Relaxed point defects in Rb2BeP2Zn (Pmma)

Each is one defect in a periodic cell, named by the atoms that it adds and removes. Nearby atoms may have rearranged, and its site needn't be the most stable one. Unless it was free, the lattice is the bulk crystal's, which may come from another functional.

P in place of one Rb atom (Be8P17Rb15Zn8, charge -2), loosely relaxed in r2SCAN:
48
Lattice="0 7.8409 -6.7938 0 -7.8409 -6.7938 -10.9497 0 0" pbc="T T T"
Be -2.535 -0.056 -11.53
P -8.024 -0.01 -11.202
Rb -10.941 -1.782 -10.507
Rb -5.387 -1.963 -10.176
Rb -5.447 1.936 -10.129
Rb -10.844 1.968 -10.081
P -2.598 -3.979 -9.192
P -2.641 -0.031 -9.249
P -2.663 3.893 -9.204
Be -8.178 -3.933 -9.088
Be -8.143 -0.015 -9.073
Be -8.177 3.914 -9.071
P -8.069 -5.879 -8.053
P -8.18 -1.969 -8.047
Zn -2.642 -1.987 -7.985
P -8.171 1.946 -8.012
Zn -2.669 1.905 -7.965
P -8.126 5.86 -8.044
Zn -2.619 -6.025 -7.943
Zn -2.783 5.856 -7.934
Rb -10.878 -3.924 -6.858
Rb -5.456 -3.891 -6.876
Rb -10.914 -0.041 -6.792
Rb -5.43 -0.029 -6.79
Rb -5.462 3.836 -6.833
Rb -0.001 4.058 -6.774
Rb -5.465 7.777 -6.832
P -1.139 -6.779 -6.036
Zn -8.22 -5.934 -5.708
Zn -8.206 -1.982 -5.682
Zn -8.216 1.953 -5.657
Zn -8.157 5.907 -5.699
P -3.123 -5.83 -5.598
P -2.698 -1.987 -5.612
P -2.666 1.9 -5.609
P -2.939 5.734 -5.607
Be -2.754 -0.047 -4.568
Be -2.724 3.849 -4.552
Be -2.771 -3.894 -4.542
P -8.204 -3.943 -4.432
P -8.193 -0.018 -4.422
P -8.226 3.925 -4.439
Rb -5.487 -2.045 -3.464
Rb -5.416 2.009 -3.418
Rb -0.01 -1.862 -3.25
Rb -10.938 1.809 -3.17
P -2.968 -0.08 -2.472
Be -8.155 -0.003 -2.256

P in place of one Rb atom (Be8P17Rb15Zn8, charge -4), loosely relaxed in r2SCAN:
48
Lattice="0 7.8409 -6.7938 0 -7.8409 -6.7938 -10.9497 0 0" pbc="T T T"
Be -2.846 -0.021 -11.286
P -7.945 -0.005 -11.18
Rb -10.925 -1.766 -10.489
Rb -0.019 1.786 -10.457
Rb -5.567 2.053 -10.192
Rb -5.468 -2.086 -10.103
P -2.565 -4.041 -9.126
Be -8.117 -3.848 -9.083
P -2.798 -0.058 -9.134
Be -8.168 0.021 -9.071
Be -8.249 3.946 -9.087
P -2.736 3.899 -9.137
P -7.791 -5.688 -8.11
P -8.208 -1.9 -8.008
P -8.262 1.974 -8.019
P -7.994 5.849 -8.036
Zn -2.675 -2.07 -7.936
Zn -2.724 1.931 -7.921
Zn -2.817 5.9 -7.877
Zn -1.993 -6.399 -7.682
Rb -5.479 -7.746 -6.853
Rb -10.883 -3.955 -6.868
Rb -5.496 -0.021 -6.782
Rb -0.025 -0.013 -6.819
Rb -5.497 3.873 -6.777
Rb -10.946 4.227 -6.839
Rb -5.426 -3.952 -6.707
Zn -8.561 -6.113 -5.915
Zn -8.288 1.946 -5.651
Zn -8.139 5.928 -5.713
Zn -8.34 -1.952 -5.613
P -2.71 -2.014 -5.56
P -2.706 1.928 -5.571
P -2.891 -5.926 -5.485
P -2.936 5.837 -5.516
Be -2.738 -3.978 -4.494
Be -2.763 -0.064 -4.522
Be -2.722 3.902 -4.469
P -8.249 3.96 -4.453
P -8.413 -3.979 -4.447
P -8.376 0.02 -4.348
Rb -5.589 -1.949 -3.487
Rb -5.427 1.972 -3.486
Rb -10.901 2.034 -3.401
Rb -0.041 -1.774 -3.091
P -3.02 -0.063 -2.427
Be -8.64 0.166 -1.946
P -10.587 0.508 -0.464

P in place of one Rb atom (Be8P17Rb15Zn8, charge +1, atomic moments summing to 0.5 μB), relaxed in r2SCAN:
48
Lattice="0 7.8409 -6.7938 0 -7.8409 -6.7938 -10.9497 0 0" pbc="T T T"
Rb -10.827 0.07 -13.414
Be -2.804 -0.101 -11.396
P -8.051 -0.012 -11.218
P -1.634 1.968 -10.255
Rb -10.842 -1.814 -10.229
Rb -5.501 1.963 -10.173
Rb -5.491 -2 -10.146
P -2.63 -3.891 -9.176
P -2.701 0.067 -9.236
P -2.696 3.842 -9.232
Be -8.217 -3.922 -9.057
Be -8.162 0.023 -9.082
Be -8.162 3.899 -9.082
P -8.209 -5.881 -8.012
Zn -2.632 -5.885 -8.006
P -8.207 -1.959 -8.028
P -8.115 1.961 -8.032
P -8.208 5.88 -8.03
Zn -2.632 -1.988 -7.894
Zn -2.615 5.906 -7.887
Zn -2.82 1.948 -7.767
Rb -10.834 0.078 -6.941
Rb -10.836 3.832 -6.937
Rb -5.511 -3.923 -6.845
Rb -5.528 -0.027 -6.778
Rb -5.522 3.955 -6.785
Rb -10.83 -3.999 -6.621
Zn -8.163 -1.964 -5.673
Zn -8.163 1.965 -5.683
Zn -8.16 5.879 -5.676
Zn -8.154 -5.885 -5.626
P -2.736 -1.906 -5.579
P -2.733 5.824 -5.577
P -2.752 -5.882 -5.529
P -2.75 1.959 -5.495
Be -2.803 -3.818 -4.6
Be -2.686 0.002 -4.514
Be -2.688 3.916 -4.513
P -8.048 -3.914 -4.424
P -8.19 0.001 -4.425
P -8.188 3.922 -4.42
Rb -10.841 -2.114 -3.435
Rb -5.491 -1.915 -3.351
Rb -10.848 1.959 -3.433
Rb -5.5 1.962 -3.368
P -2.625 -0.038 -2.384
Be -8.218 0.002 -2.267
Rb -5.513 0.008 -0.049

P in place of one Rb atom (Be8P17Rb15Zn8, charge -1, atomic moments summing to 0.5 μB), loosely relaxed in r2SCAN:
48
Lattice="0 7.8409 -6.7938 0 -7.8409 -6.7938 -10.9497 0 0" pbc="T T T"
Be -2.575 -0.09 -11.439
P -8.042 -0.009 -11.207
Rb -10.922 -1.821 -10.471
Rb -5.412 -1.975 -10.175
Rb -10.847 1.956 -10.155
Rb -5.467 1.939 -10.128
P -2.604 -3.957 -9.2
P -2.636 -0.029 -9.219
P -2.672 3.89 -9.212
Be -8.178 -3.931 -9.085
Be -8.163 -0.012 -9.075
Be -8.181 3.915 -9.071
Zn -2.673 -5.965 -8.003
P -8.064 -5.881 -8.05
P -8.195 -1.967 -8.046
Zn -2.638 -1.985 -7.978
P -8.196 1.948 -8.019
Zn -2.666 1.913 -7.958
P -8.118 5.864 -8.042
Zn -2.775 5.848 -7.937
Rb -5.478 -3.886 -6.863
Rb -10.864 -3.956 -6.843
Rb -10.901 -0.029 -6.792
Rb -5.452 -0.022 -6.8
Rb -5.479 3.839 -6.829
Rb -10.934 4.051 -6.779
Rb -5.464 7.794 -6.817
P -1.208 -6.927 -6.085
Zn -8.187 -5.933 -5.708
Zn -8.208 -1.98 -5.681
Zn -8.219 1.958 -5.662
Zn -8.156 5.905 -5.701
P -3.046 -5.853 -5.593
P -2.69 -1.976 -5.611
P -2.682 1.904 -5.603
P -2.923 5.745 -5.609
Be -2.739 -0.031 -4.566
Be -2.716 3.849 -4.559
Be -2.716 -3.832 -4.527
P -8.208 -3.945 -4.433
P -8.19 -0.014 -4.426
P -8.223 3.927 -4.436
Rb -5.496 -2.012 -3.452
Rb -5.442 1.999 -3.441
Rb -10.929 -1.858 -3.242
Rb -10.912 1.83 -3.198
P -2.909 -0.071 -2.45
Be -8.152 -0.005 -2.257

P in place of one Zn atom (Be8P17Rb16Zn7, charge +3), loosely relaxed in r2SCAN:
48
Lattice="0 7.8409 -6.7938 0 -7.8409 -6.7938 -10.9497 0 0" pbc="T T T"
Be -2.74 -0.001 -11.347
P -8.211 0.065 -11.314
Rb -5.428 -1.962 -10.193
Rb -0.047 -1.949 -10.191
Rb -5.418 1.957 -10.205
Rb -0.066 1.962 -10.202
P -2.736 -3.919 -9.155
P -2.739 0.003 -9.164
P -2.741 3.919 -9.159
Be -8.215 0.086 -9.055
Be -8.215 3.834 -9.061
Be -8.213 -3.815 -9.007
P -8.212 -1.886 -8.065
P -8.218 5.803 -8.063
P -8.215 1.962 -8.026
P -8.212 -5.878 -7.87
Zn -2.739 -5.885 -7.937
Zn -2.741 -1.951 -7.935
Zn -2.74 1.958 -7.931
Zn -2.738 5.875 -7.93
Rb -5.411 -3.912 -6.79
Rb -0.069 -3.902 -6.792
Rb -5.433 0.021 -6.791
Rb -0.046 0.025 -6.787
Rb -5.433 3.896 -6.788
Rb -0.046 3.898 -6.79
Rb -5.413 7.824 -6.79
Rb -0.069 7.83 -6.791
Zn -8.213 -1.875 -5.742
Zn -8.214 1.956 -5.656
Zn -8.218 5.802 -5.738
P -8.233 -5.883 -5.645
P -2.741 -5.88 -5.556
P -2.744 -1.96 -5.553
P -2.737 5.877 -5.55
P -2.74 1.961 -5.546
Be -2.743 0 -4.554
P -8.212 -3.984 -4.527
Be -2.742 -3.92 -4.549
Be -2.736 3.919 -4.549
P -8.214 3.921 -4.356
P -8.213 -0.003 -4.35
Rb -5.431 -1.97 -3.395
Rb -0.052 -1.961 -3.401
Rb -5.443 1.957 -3.384
Rb -0.034 1.962 -3.382
P -2.742 -0.004 -2.366
Be -8.215 -0.109 -2.209

Rb in place of one P atom (Be8P15Rb17Zn8, charge +2), loosely relaxed in r2SCAN:
48
Lattice="0 7.8409 -6.7938 0 -7.8409 -6.7938 -10.9497 0 0" pbc="T T T"
P -8.244 -0.107 -11.252
Be -2.756 0.018 -11.317
Rb -5.321 1.979 -10.293
Rb -0.197 2.01 -10.293
Rb -5.271 -1.949 -10.154
Rb -0.237 -1.947 -10.164
Be -8.229 -1.709 -9.882
P -2.751 -3.908 -9.153
P -2.763 3.944 -9.151
P -2.751 0.032 -9.137
Be -8.23 -3.913 -8.804
Rb -8.232 1.646 -8.672
P -8.236 -5.872 -7.946
Zn -2.752 -5.852 -7.907
Zn -2.748 -1.95 -7.884
Zn -2.758 1.99 -7.882
Zn -2.759 5.915 -7.897
P -8.233 6.025 -7.937
P -8.232 -2.038 -7.847
Rb -5.455 -7.828 -6.803
Rb -0.062 -7.826 -6.804
Rb -5.459 -3.918 -6.791
Rb -0.046 -3.915 -6.789
Rb -5.463 -0.037 -6.696
Rb -0.047 -0.038 -6.698
Rb -5.484 3.987 -6.74
Rb -0.04 3.996 -6.742
Zn -8.234 -5.977 -5.673
Zn -8.24 5.806 -5.664
P -2.758 -5.859 -5.566
P -2.76 5.902 -5.558
Zn -8.227 -1.94 -5.514
P -2.756 -1.932 -5.546
Zn -8.252 1.998 -5.476
P -2.758 1.983 -5.545
Be -2.76 -3.886 -4.527
Be -2.757 0.048 -4.501
Be -2.757 3.923 -4.512
P -8.22 -3.996 -4.444
P -8.223 -0.056 -4.208
P -8.224 4.077 -4.142
Rb -5.319 -1.886 -3.364
Rb -0.196 -1.875 -3.363
Rb -5.503 1.999 -3.373
Rb -0.012 2 -3.377
Be -8.231 -2.739 -2.907
P -2.757 0.042 -2.355
Be -8.23 0.064 -2.11

Rb in place of one P atom (Be8P15Rb17Zn8, charge +4), relaxed in r2SCAN:
48
Lattice="0 7.8409 -6.7938 0 -7.8409 -6.7938 -10.9497 0 0" pbc="T T T"
Be -2.738 -0.001 -11.344
Rb -8.213 -0.001 -10.985
Rb -5.286 -2.054 -10.166
Rb -0.189 -2.044 -10.162
Rb -5.288 2.042 -10.162
Rb -0.191 2.053 -10.167
P -2.735 -3.925 -9.183
P -2.738 -0.001 -9.185
P -2.741 3.924 -9.183
Be -8.211 -3.893 -9.063
Be -8.215 3.889 -9.062
P -8.209 -5.89 -8.202
P -8.216 5.886 -8.202
P -8.208 -2.01 -7.969
P -8.218 2.005 -7.969
Zn -2.739 -5.885 -7.942
Zn -2.737 -1.954 -7.924
Be -8.213 -0.003 -7.898
Zn -2.739 1.952 -7.924
Zn -2.737 5.883 -7.942
Rb -5.263 -3.878 -6.826
Rb -0.213 -3.871 -6.826
Rb -5.264 3.869 -6.826
Rb -0.212 3.875 -6.826
Rb -5.253 -0.005 -6.713
Rb -0.222 0.003 -6.714
Zn -8.214 -5.213 -6.134
Zn -8.211 5.209 -6.133
P -2.74 -5.884 -5.583
Zn -8.211 -1.964 -5.623
P -2.738 -1.96 -5.565
Zn -8.213 1.96 -5.623
P -2.738 1.958 -5.566
P -2.736 5.882 -5.582
Be -2.74 -3.911 -4.54
P -8.213 -0.003 -4.45
Be -2.739 -0.001 -4.522
Be -2.735 3.909 -4.54
P -8.211 -3.939 -4.374
P -8.215 3.935 -4.375
Rb -5.383 -1.955 -3.436
Rb -0.094 -1.951 -3.437
Rb -5.38 1.949 -3.437
Rb -0.094 1.953 -3.436
Be -8.214 -0.002 -2.365
P -2.738 -0.001 -2.39
Rb -5.321 -0.009 -0.135
Rb -0.155 0.007 -0.135

Rb in place of one P atom (Be8P15Rb17Zn8, charge +3, atomic moments summing to 0.5 μB), relaxed in r2SCAN:
48
Lattice="0 7.8409 -6.7938 0 -7.8409 -6.7938 -10.9497 0 0" pbc="T T T"
P -8.235 -0.068 -11.257
Be -2.756 0.032 -11.315
Rb -5.312 2 -10.282
Rb -0.203 2.018 -10.283
Rb -5.242 -1.947 -10.169
Rb -0.266 -1.937 -10.172
Be -8.23 -1.64 -9.903
Be -8.232 4.684 -9.468
P -2.753 -3.897 -9.143
P -2.754 0.042 -9.137
P -2.76 3.955 -9.149
Be -8.232 -3.956 -8.875
Rb -8.236 1.328 -8.45
P -8.233 -5.895 -7.994
P -8.234 6.026 -8.023
Zn -2.757 -5.849 -7.896
P -8.231 -2.092 -7.902
Zn -2.75 -1.944 -7.882
Zn -2.758 2.002 -7.889
Zn -2.758 5.924 -7.907
Rb -5.411 -7.814 -6.81
Rb -0.106 -7.81 -6.808
Rb -5.417 -3.914 -6.791
Rb -0.096 -3.913 -6.791
Rb -5.333 -0.045 -6.682
Rb -0.182 -0.038 -6.679
Rb -5.401 4.011 -6.74
Rb -0.114 4.018 -6.74
Zn -8.234 -5.949 -5.707
Zn -8.237 5.908 -5.748
P -2.757 -5.848 -5.554
Zn -8.233 -1.921 -5.572
P -2.757 5.912 -5.561
P -2.756 -1.929 -5.538
P -2.757 1.996 -5.541
Zn -8.234 2.101 -5.225
P -8.227 -3.983 -4.459
Be -2.759 -3.878 -4.515
Be -2.757 0.049 -4.488
Be -2.756 3.94 -4.506
P -8.227 0.02 -4.351
P -8.231 4.147 -4.238
Rb -5.35 -1.872 -3.382
Rb -0.164 -1.868 -3.382
Rb -5.411 2.014 -3.335
Rb -0.102 2.017 -3.333
P -2.756 0.044 -2.352
Be -8.232 0.094 -2.229

Be in place of one P atom (Be9P15Rb16Zn8, charge +3), loosely relaxed in r2SCAN:
48
Lattice="0 7.8409 -6.7938 0 -7.8409 -6.7938 -10.9497 0 0" pbc="T T T"
Rb -0.087 -0.009 -13.578
Be -2.734 -0.024 -11.3
P -8.211 0.05 -11.194
Rb -5.381 -1.979 -10.164
Rb -0.092 -1.976 -10.165
Rb -5.201 1.94 -10.184
Rb -0.276 1.972 -10.182
Be -8.213 1.978 -10.12
Be -8.214 -0.231 -9.168
Be -8.212 4.113 -9.154
P -2.739 -3.916 -9.128
P -2.728 -0.012 -9.131
P -2.749 3.922 -9.122
Be -8.214 -3.923 -8.997
P -8.213 -5.884 -8.05
P -8.213 -1.986 -8.015
P -8.214 5.892 -8.015
Zn -2.738 -5.883 -7.89
Zn -2.737 -1.959 -7.877
Zn -2.738 1.951 -7.858
Zn -2.74 5.879 -7.88
Rb -5.388 -3.916 -6.783
Rb -0.088 -3.906 -6.787
Rb -5.425 0.019 -6.761
Rb -0.05 0.029 -6.76
Rb -5.426 3.887 -6.76
Rb -0.052 3.897 -6.761
Rb -5.389 7.823 -6.786
Zn -8.212 -5.868 -5.78
Zn -8.214 -1.941 -5.722
Zn -8.211 5.873 -5.722
P -2.739 -5.881 -5.55
P -2.739 -1.956 -5.533
P -2.739 1.959 -5.52
P -2.737 5.867 -5.535
Zn -8.214 1.962 -5.022
Be -2.743 -3.902 -4.498
Be -2.738 -0.005 -4.492
Be -2.738 3.919 -4.488
P -8.216 -3.952 -4.404
P -8.212 -0.12 -4.345
P -8.215 4.044 -4.347
Rb -5.389 -1.952 -3.37
Rb -0.092 -1.949 -3.368
Rb -5.35 1.953 -3.309
Rb -0.126 1.959 -3.309
P -2.738 -0.007 -2.34
Be -8.214 -0.01 -2.199

Be in place of one P atom (Be9P15Rb16Zn8, charge -1, atomic moments summing to 1 μB), relaxed in r2SCAN:
48
Lattice="0 7.8409 -6.7938 0 -7.8409 -6.7938 -10.9497 0 0" pbc="T T T"
Be -2.739 -0.002 -11.319
Be -8.22 -0.006 -11.124
Rb -5.509 -1.967 -10.185
Rb -10.908 -1.931 -10.158
Rb -10.908 1.917 -10.153
Rb -5.512 1.974 -10.186
P -2.739 -3.924 -9.174
P -2.747 0 -9.17
P -2.733 3.919 -9.175
Be -8.205 -3.902 -9.079
Be -8.203 3.897 -9.078
Be -8.128 -0.002 -8.947
P -8.17 -5.876 -8.093
P -8.156 5.871 -8.095
P -8.18 -1.986 -7.961
P -8.181 1.981 -7.962
Zn -2.749 -5.88 -7.92
Zn -2.741 -1.964 -7.923
Zn -2.736 1.963 -7.92
Zn -2.75 5.876 -7.921
Rb -10.913 -3.962 -6.8
Rb -5.529 -3.973 -6.77
Rb -10.901 -0.001 -6.821
Rb -5.497 0 -6.801
Rb -10.903 3.963 -6.798
Rb -5.524 3.968 -6.767
Zn -8.285 -6.031 -5.723
Zn -8.281 6.028 -5.724
P -2.733 -5.884 -5.563
Zn -8.215 -2.015 -5.624
P -2.721 -1.965 -5.572
Zn -8.216 2.006 -5.623
P -2.718 1.964 -5.569
P -2.737 5.882 -5.566
Be -2.724 -3.927 -4.533
Be -2.731 -0.001 -4.539
Be -2.729 3.926 -4.532
P -8.27 -4.006 -4.421
P -8.227 -0.005 -4.438
P -8.263 3.997 -4.422
Rb -10.931 -1.963 -3.394
Rb -5.48 -1.984 -3.443
Rb -10.935 1.961 -3.395
Rb -5.485 1.974 -3.438
P -2.766 -0.001 -2.39
Be -8.195 -0.003 -2.303
Rb -0.032 -0.009 -0.114
Rb -5.496 0.002 -0.015

Be in place of one P atom (Be9P15Rb16Zn8, charge -3), loosely relaxed in r2SCAN:
48
Lattice="0 7.8409 -6.7938 0 -7.8409 -6.7938 -10.9497 0 0" pbc="T T T"
Be -2.755 -0.006 -11.321
Be -8.45 0 -11.222
Rb -5.559 -1.94 -10.211
Rb -5.565 1.948 -10.221
Rb -10.904 -2.015 -10.145
Rb -10.917 1.978 -10.134
P -2.772 -3.932 -9.181
P -2.783 -0.003 -9.179
P -2.766 3.925 -9.183
Be -8.189 -3.949 -9.116
Be -8.18 3.954 -9.114
Be -8.321 0.004 -9.012
P -8.173 -5.873 -8.093
P -8.117 5.878 -8.099
P -8.125 -1.99 -8.007
P -8.121 1.996 -8.012
Zn -2.759 -5.891 -7.92
Zn -2.754 -1.968 -7.929
Zn -2.735 1.966 -7.928
Zn -2.741 5.882 -7.921
Rb -10.889 -0.004 -6.868
Rb -5.572 -7.812 -6.815
Rb -10.865 -3.987 -6.796
Rb -5.563 -4.006 -6.772
Rb -5.531 0.005 -6.807
Rb -10.839 3.986 -6.793
Rb -5.552 3.999 -6.782
Zn -8.155 -1.982 -5.668
Zn -8.171 1.978 -5.671
Zn -8.304 -6.001 -5.625
P -2.74 -5.889 -5.566
P -2.718 -1.97 -5.583
P -2.712 1.963 -5.578
P -2.761 5.881 -5.568
Zn -8.288 6.014 -5.632
Be -2.736 -3.934 -4.533
P -8.281 -0.001 -4.465
Be -2.723 -0.001 -4.542
P -8.244 3.915 -4.456
Be -2.742 3.927 -4.535
P -8.26 -3.916 -4.45
Rb -5.485 -1.961 -3.457
Rb -10.914 -1.975 -3.381
Rb -5.503 1.946 -3.447
Rb -10.922 1.968 -3.385
P -2.755 -0.003 -2.4
Be -8.201 0.001 -2.315
Rb -10.906 -0.015 -0.069

Be in place of one P atom (Be9P15Rb16Zn8, charge +2, atomic moments summing to 0.4 μB), loosely relaxed in r2SCAN:
48
Lattice="0 7.8409 -6.7938 0 -7.8409 -6.7938 -10.9497 0 0" pbc="T T T"
Be -2.733 -0.022 -11.317
P -8.28 0.044 -11.156
Rb -0.05 -1.95 -10.156
Rb -5.41 -1.949 -10.174
Rb -5.219 1.939 -10.222
Rb -0.258 1.977 -10.221
Be -8.213 1.957 -9.901
P -2.733 -3.911 -9.15
Be -8.063 -0.17 -9.097
P -2.72 -0.011 -9.147
P -2.757 3.922 -9.143
Be -8.364 4.087 -9.101
Be -8.212 -3.933 -8.994
P -8.213 -5.879 -8.011
P -8.208 -2.002 -8.011
P -8.217 5.919 -8.017
Zn -2.738 -5.881 -7.913
Zn -2.728 -1.959 -7.892
Zn -2.739 1.954 -7.877
Zn -2.75 5.871 -7.894
Rb -5.394 -3.927 -6.806
Rb -0.052 -3.902 -6.781
Rb -10.933 0.04 -6.797
Rb -5.449 0.029 -6.769
Rb -5.495 3.878 -6.797
Rb -0.027 3.889 -6.769
Rb -5.423 7.82 -6.781
Zn -8.215 -5.888 -5.713
Zn -8.152 -1.995 -5.705
Zn -8.266 5.913 -5.714
P -2.738 -5.881 -5.576
P -2.731 -1.956 -5.547
P -2.738 1.96 -5.541
P -2.746 5.871 -5.549
Zn -8.213 1.956 -5.044
Be -2.744 -3.902 -4.519
Be -2.736 -0.006 -4.51
Be -2.742 3.924 -4.508
P -8.147 -3.974 -4.366
P -8.207 4.04 -4.355
P -8.219 -0.124 -4.35
Rb -5.427 -1.971 -3.362
Rb -0.068 -1.974 -3.381
Rb -5.365 1.956 -3.32
Rb -0.113 1.961 -3.319
P -2.744 -0.013 -2.358
Be -8.214 0.013 -2.196
Rb -0.083 0.004 -0.013

Be in place of one P atom (Be9P15Rb16Zn8, charge -2, atomic moments summing to 0.5 μB), loosely relaxed in r2SCAN:
48
Lattice="0 7.8409 -6.7938 0 -7.8409 -6.7938 -10.9497 0 0" pbc="T T T"
Rb -5.585 0.01 -13.562
Be -8.341 -0.004 -11.264
Be -2.743 -0.001 -11.332
Rb -10.903 -1.972 -10.168
Rb -5.535 -1.97 -10.205
Rb -10.907 1.956 -10.155
Rb -5.54 1.979 -10.214
P -2.759 -3.928 -9.176
P -2.758 -0.003 -9.189
P -2.747 3.928 -9.177
Be -8.198 -3.963 -9.114
Be -8.185 3.957 -9.117
Be -8.156 0.002 -9.016
P -8.163 -5.876 -8.062
P -8.132 5.87 -8.071
P -8.18 -1.992 -8.035
P -8.17 1.993 -8.026
Zn -2.751 -5.891 -7.925
Zn -2.743 -1.963 -7.933
Zn -2.739 1.962 -7.937
Zn -2.749 5.887 -7.918
Rb -10.887 -3.983 -6.795
Rb -5.564 -3.977 -6.78
Rb -10.9 0.001 -6.846
Rb -5.514 0.003 -6.829
Rb -10.867 3.981 -6.796
Rb -5.553 3.98 -6.781
Zn -8.215 -1.959 -5.682
Zn -8.223 1.957 -5.675
Zn -8.345 -5.966 -5.604
P -2.745 -5.881 -5.573
P -2.724 -1.968 -5.579
P -2.722 1.966 -5.583
P -2.754 5.877 -5.565
Zn -8.327 5.965 -5.614
P -8.251 -3.889 -4.461
Be -2.74 -3.928 -4.534
Be -2.737 0.001 -4.55
P -8.252 3.889 -4.458
Be -2.745 3.922 -4.534
P -8.253 -0.004 -4.448
Rb -10.92 -1.952 -3.385
Rb -5.488 -1.957 -3.44
Rb -10.925 1.947 -3.387
Rb -5.504 1.95 -3.439
P -2.764 -0.003 -2.401
Be -8.193 -0.002 -2.286
Rb -10.924 -0.016 -0.08

Zn in place of one P atom (Be8P15Rb16Zn9, charge +1), loosely relaxed in r2SCAN:
48
Lattice="0 7.8409 -6.7938 0 -7.8409 -6.7938 -10.9497 0 0" pbc="T T T"
Be -2.737 -0.006 -11.323
P -8.22 -0.005 -11.208
Rb -5.448 -1.965 -10.206
Rb -0.031 -1.968 -10.201
Rb -5.444 1.95 -10.195
Rb -0.032 1.965 -10.194
P -2.741 -3.924 -9.17
P -2.735 0.001 -9.172
P -2.741 3.917 -9.169
Be -8.214 -4.003 -9.073
Be -8.218 -0.268 -9.076
Be -8.21 4.182 -9.073
Zn -8.215 1.946 -8.292
P -8.214 -2.113 -8.085
P -8.212 6.025 -8.085
P -8.214 -5.884 -8.045
Zn -2.738 -5.881 -7.91
Zn -2.738 -1.963 -7.923
Zn -2.738 1.959 -7.915
Zn -2.737 5.88 -7.923
Rb -5.447 -7.826 -6.803
Rb -0.029 -7.824 -6.803
Rb -5.448 -3.941 -6.803
Rb -0.029 -3.938 -6.803
Rb -5.462 -0.039 -6.802
Rb -0.016 -0.034 -6.801
Rb -5.462 3.951 -6.801
Rb -0.014 3.958 -6.8
Zn -8.212 -5.881 -5.677
Zn -8.211 -2.027 -5.731
Zn -8.214 5.94 -5.733
P -2.738 -5.88 -5.556
P -2.74 -1.962 -5.572
P -2.739 1.961 -5.566
P -2.737 5.878 -5.571
Zn -8.213 1.957 -5.392
Be -2.74 -3.917 -4.526
P -8.212 -0.07 -4.471
Be -2.739 -0.004 -4.533
Be -2.739 3.923 -4.53
P -8.214 3.984 -4.469
P -8.208 -3.921 -4.41
Rb -5.446 -1.952 -3.408
Rb -0.029 -1.956 -3.412
Rb -5.417 1.959 -3.38
Rb -0.06 1.96 -3.38
P -2.737 0.001 -2.379
Be -8.213 0.076 -2.28

Zn in place of one P atom (Be8P15Rb16Zn9, charge +3), relaxed in r2SCAN:
48
Lattice="0 7.8409 -6.7938 0 -7.8409 -6.7938 -10.9497 0 0" pbc="T T T"
Be -2.751 0 -11.335
Zn -8.226 0.013 -11.011
Rb -5.366 -1.999 -10.183
Rb -0.134 -1.984 -10.186
Rb -5.366 1.988 -10.182
Rb -0.137 1.999 -10.185
P -2.75 -3.919 -9.179
P -2.75 0 -9.179
P -2.748 3.918 -9.179
Be -8.224 -3.917 -9.035
Be -8.226 3.918 -9.035
Be -8.226 0 -8.489
P -8.223 -5.911 -8.113
P -8.228 5.912 -8.112
P -8.224 -1.993 -8.01
P -8.23 1.993 -8.011
Zn -2.752 -5.883 -7.931
Zn -2.749 -1.953 -7.923
Zn -2.751 1.953 -7.922
Zn -2.747 5.882 -7.931
Rb -5.34 -3.892 -6.816
Rb -0.163 -3.892 -6.815
Rb -5.337 3.891 -6.816
Rb -0.161 3.893 -6.813
Rb -5.341 -0.003 -6.74
Rb -0.161 0.003 -6.739
Zn -8.222 -5.567 -5.904
Zn -8.224 5.568 -5.904
P -2.756 -5.882 -5.576
P -2.751 -1.96 -5.566
Zn -8.225 -1.944 -5.635
Zn -8.226 1.944 -5.635
P -2.752 1.96 -5.565
P -2.747 5.883 -5.576
Be -2.752 -3.917 -4.536
Be -2.751 0 -4.526
Be -2.749 3.918 -4.536
P -8.222 -3.94 -4.383
P -8.225 0 -4.43
P -8.227 3.94 -4.383
Rb -5.406 -1.959 -3.413
Rb -0.095 -1.956 -3.416
Rb -5.407 1.956 -3.414
Rb -0.095 1.96 -3.414
P -2.75 0 -2.384
Be -8.225 0 -2.315
Rb -5.375 -0.008 -0.062
Rb -0.126 0.009 -0.062

Zn in place of one P atom (Be8P15Rb16Zn9, charge -1), loosely relaxed in r2SCAN:
48
Lattice="0 7.8409 -6.7938 0 -7.8409 -6.7938 -10.9497 0 0" pbc="T T T"
Be -2.731 0.001 -11.306
P -8.251 -0.005 -11.184
Rb -10.918 -1.947 -10.171
Rb -5.492 -1.933 -10.188
Rb -5.472 1.971 -10.24
Rb -10.932 1.949 -10.133
P -2.741 -3.92 -9.171
P -2.741 -0.003 -9.159
P -2.727 3.922 -9.165
Be -8.203 -3.983 -9.068
Be -8.135 -0.193 -8.981
Be -8.139 4.108 -8.978
Zn -8.117 1.956 -8.187
P -8.179 -2.109 -8.053
P -8.19 6.025 -8.051
P -8.223 -5.885 -8.038
Zn -2.739 -5.882 -7.924
Zn -2.747 -1.965 -7.914
Zn -2.742 1.964 -7.909
Zn -2.742 5.876 -7.912
Rb -5.477 -7.816 -6.786
Rb -0.002 -7.829 -6.794
Rb -5.48 -3.946 -6.781
Rb -0.001 -3.939 -6.798
Rb -0.021 -0.111 -6.783
Rb -5.477 -0.039 -6.757
Rb -5.475 3.974 -6.756
Rb -0.019 4.013 -6.781
Zn -8.219 -2.003 -5.682
Zn -8.434 1.956 -5.682
Zn -8.22 5.92 -5.679
Zn -8.23 -5.889 -5.643
P -2.72 -5.884 -5.562
P -2.752 1.958 -5.554
P -2.748 -1.972 -5.549
P -2.738 5.893 -5.547
Be -2.729 -3.923 -4.518
P -8.19 -0.018 -4.467
Be -2.753 -0.002 -4.52
P -8.192 3.932 -4.467
Be -2.743 3.92 -4.524
P -8.269 -3.922 -4.391
Rb -10.92 -1.969 -3.378
Rb -5.497 -1.999 -3.391
Rb -5.517 1.965 -3.444
Rb 0.001 1.954 -3.431
P -2.75 -0.005 -2.372
Be -8.202 0.058 -2.275
